Relaxed structures from a DFT study of gaseous Hf(NEt2)4; name: tetrakis(diethylamido)hafnium

They can include metastable forms and fragments. An ion may have rearranged or come apart. Learned potentials proposed many of the starting structures.

The neutral form of Hf(NEt2)4 (16 C, 40 H, 1 Hf and 4 N atoms, singlet), relaxed in ωB97X-D3(BJ):
61
pbc="F F F"
Hf -0.126 0.115 0.061
C 3.424 0.518 2.198
C 2.719 1.305 1.09
N 1.885 0.485 0.233
C 2.598 -0.315 -0.761
C 3.152 0.48 -1.944
H 2.686 0.019 2.846
H 4.084 -0.26 1.782
H 4.043 1.181 2.824
H 2.087 2.082 1.551
H 3.473 1.856 0.496
H 3.407 -0.903 -0.286
H 1.902 -1.078 -1.162
H 2.33 0.958 -2.499
H 3.846 1.268 -1.613
H 3.699 -0.177 -2.639
C 0.729 -3.877 -0.429
C 0.58 -2.901 0.741
N -0.41 -1.861 0.509
C -1.797 -2.281 0.673
C -2.252 -2.368 2.131
H 1.482 -4.652 -0.208
H 1.041 -3.343 -1.341
H -0.22 -4.388 -0.652
H 0.341 -3.469 1.662
H 1.553 -2.42 0.936
H -1.973 -3.248 0.164
H -2.45 -1.56 0.147
H -2.183 -1.377 2.605
H -1.624 -3.067 2.706
H -3.296 -2.717 2.203
C -0.278 2.608 3.126
C -0.656 1.215 2.617
N -1.327 1.198 1.326
C -2.633 1.82 1.322
C -3.434 1.475 0.072
H 0.299 3.156 2.365
H -1.176 3.202 3.357
H 0.326 2.545 4.046
H -1.269 0.7 3.386
H 0.273 0.606 2.544
H -2.554 2.924 1.404
H -3.203 1.493 2.218
H -3.598 0.389 -0.002
H -4.419 1.968 0.093
H -2.909 1.792 -0.841
C -0.134 2.733 -1.706
C -0.611 1.601 -2.613
N -0.718 0.338 -1.904
C -1.24 -0.744 -2.726
C -0.25 -1.275 -3.767
H -0.825 2.891 -0.861
H -0.065 3.68 -2.263
H 0.864 2.517 -1.292
H -1.598 1.874 -3.044
H 0.082 1.527 -3.475
H -2.167 -0.413 -3.239
H -1.533 -1.578 -2.068
H -0.691 -2.105 -4.343
H 0.662 -1.647 -3.274
H 0.049 -0.495 -4.483

The cation of Hf(NEt2)4 (16 C, 40 H, 1 Hf and 4 N atoms, charge +1, doublet), relaxed in ωB97X-D3(BJ):
61
pbc="F F F"
Hf -0.309 0.13 -0.036
C 2.788 1.204 2.597
C 2.348 1.666 1.199
N 1.891 0.549 0.399
C 2.933 -0.268 -0.189
C 3.075 0.057 -1.685
H 1.959 0.724 3.136
H 3.628 0.498 2.544
H 3.112 2.081 3.177
H 1.532 2.398 1.282
H 3.199 2.147 0.684
H 3.89 -0.104 0.329
H 2.648 -1.325 -0.067
H 2.126 -0.1 -2.219
H 3.392 1.1 -1.832
H 3.84 -0.599 -2.124
C -0.524 -3.822 -1.088
C 0.293 -2.682 -0.484
N -0.439 -1.815 0.443
C -1.098 -2.484 1.562
C -0.125 -3.137 2.54
H 0.05 -4.32 -1.885
H -1.468 -3.455 -1.519
H -0.769 -4.585 -0.335
H 1.192 -3.103 0.006
H 0.675 -2.047 -1.309
H -1.813 -3.235 1.185
H -1.707 -1.735 2.089
H 0.594 -2.398 2.931
H 0.448 -3.951 2.069
H -0.669 -3.571 3.393
C -0.705 2.157 3.362
C -1.064 0.909 2.559
N -1.519 1.165 1.193
C -2.753 1.933 1.096
C -3.396 1.802 -0.277
H 0.027 2.784 2.83
H -1.597 2.773 3.547
H -0.284 1.884 4.343
H -1.824 0.325 3.113
H -0.173 0.239 2.514
H -2.567 2.999 1.321
H -3.458 1.571 1.869
H -3.603 0.747 -0.515
H -4.348 2.353 -0.311
H -2.749 2.209 -1.068
C 0.165 2.677 -1.619
C -0.47 1.704 -2.608
N -0.653 0.383 -2.016
C -1.245 -0.594 -2.93
C -0.295 -1.103 -4.013
H -0.422 2.768 -0.687
H 0.225 3.69 -2.043
H 1.196 2.377 -1.369
H -1.443 2.104 -2.95
H 0.171 1.644 -3.506
H -2.142 -0.148 -3.401
H -1.611 -1.446 -2.336
H -0.808 -1.828 -4.665
H 0.578 -1.609 -3.571
H 0.073 -0.288 -4.654
